Relaxed surfaces of BeB2O4 (I-42d)

Miller indices refer to the conventional cell with roughly a = 5.6 Å, c = 5.8 Å. A slab's termination, or an adsorbate's site, needn't be the most stable one. Unless it was free, the lattice is the bulk crystal's, which may come from another functional.

A (101) slab (24 B, 12 Be and 48 O atoms), relaxed in r2SCAN:
84
Lattice="5.6628 0 0 0 8.0513 0 0 0 25.4963" pbc="T T F"
O 1.108 3.149 6.166
O 5.082 1.438 6.376
B 0.581 2.056 6.734
B 1.61 4.099 7.09
B 4.611 0.453 7.23
O 0.935 5.191 7.344
O 3.345 0.43 7.666
O 2.777 3.663 7.813
O 1.196 1.636 7.927
O 5.602 7.719 7.863
O 3.997 5.784 8.018
Be 5.558 6.036 8.134
Be 2.727 1.914 8.225
B 3.363 4.727 8.728
B 0.567 0.604 8.823
Be 3.149 6.972 8.835
O 5.209 1.517 9.491
O 2.412 5.535 9.505
Be 5.49 3.048 9.598
O 4.256 3.966 9.725
O 1.424 8.01 9.718
O 2.947 1.835 9.82
O 0.13 5.87 9.812
O 1.208 3.587 9.994
O 4.067 7.605 10.018
B 4.076 1.002 10.31
B 1.284 5.117 10.269
B 2.095 2.621 10.727
B 4.948 6.644 10.726
B 1.32 0.156 11.158
B 4.119 4.221 11.193
O 1.188 1.647 11.421
O 4.027 5.664 11.429
O 2.942 3.417 11.657
O 0.13 7.435 11.665
O 4.222 1.288 11.76
O 1.396 5.319 11.757
O 5.308 3.701 11.954
O 2.49 7.739 11.964
Be 2.712 6.154 12.241
Be 5.539 2.109 12.262
B 0.512 4.653 12.739
B 3.343 0.605 12.758
Be 2.708 3.148 13.234
Be 5.543 7.154 13.256
O 2.476 1.556 13.542
O 5.321 5.569 13.533
O 1.39 3.969 13.736
O 4.227 7.989 13.739
O 0.11 1.84 13.84
O 2.961 5.873 13.831
O 4.019 3.61 14.075
O 1.195 7.645 14.067
B 1.287 1.036 14.303
B 4.151 5.101 14.338
B 4.927 2.636 14.769
B 2.117 6.665 14.77
B 4.115 0.14 15.227
B 1.244 4.255 15.186
O 4.04 1.67 15.502
O 1.236 5.703 15.478
O 0.116 3.422 15.676
O 2.962 7.438 15.684
O 1.425 1.291 15.771
O 4.256 5.298 15.778
Be 2.658 2.209 15.898
O 2.377 3.74 16.006
O 5.243 7.773 15.991
B 3.398 4.653 16.673
Be 0.318 6.336 16.661
B 0.532 0.53 16.768
Be 5.558 3.343 17.272
Be 2.726 7.272 17.362
O 1.166 7.524 17.479
O 4.027 3.621 17.57
O 2.771 5.59 17.633
O 5.608 1.594 17.683
O 0.514 4.827 17.83
O 3.766 0.066 18.152
B 1.78 4.804 18.266
B 4.442 1.158 18.406
B 3.412 3.201 18.763
O 2.25 3.819 19.12
O 3.94 2.108 19.33

A (101) slab (12 B, 6 Be and 24 O atoms), relaxed in r2SCAN with the first 16 atoms held:
42
Lattice="4.9217 0 0 1.6639 4.6319 0 0 0 25.4041" pbc="T T F"
O 4.134 1.303 10.643
O 1.673 1.462 10.735
O 2.893 3.639 10.975
B 1.631 2.878 11.218
B 1.521 0.303 11.664
B 3.982 1.07 12.11
O 2.84 0.14 12.353
O 0.379 0.552 12.592
O 1.36 2.814 12.684
O 3.69 2.31 12.895
Be 4.852 3.412 13.173
B 2.428 2.475 13.677
Be 0.727 0.511 14.18
O 2.157 1.232 14.458
O 2.47 3.595 14.669
O 4.931 3.753 14.761
O 4.053 1.525 6.73
O 4.78 3.899 6.671
B 3.419 0.446 7.317
B 4.355 2.741 7.34
O 1.348 2.425 8.204
B 2.28 3.346 8.47
O 3.635 2.962 8.571
O 3.026 0.521 8.692
O 0.374 0.045 8.826
Be 1.584 1.139 9.14
B 4.044 0.211 9.715
Be 4.075 2.855 10.233
O 5.492 3.566 10.388
O 4.512 1.295 14.996
B 3.205 0.561 15.337
B 4.804 2.599 15.697
B 2.391 3.3 16.211
O 1.182 2.444 16.431
O 2.856 0.587 16.649
O 3.74 2.831 16.661
O 2.129 4.461 16.965
Be 1.473 1.028 17.164
B 4.55 0.149 18.129
Be 4.742 2.765 18.102
O 5.098 1.343 18.528
O 5.399 3.949 18.735
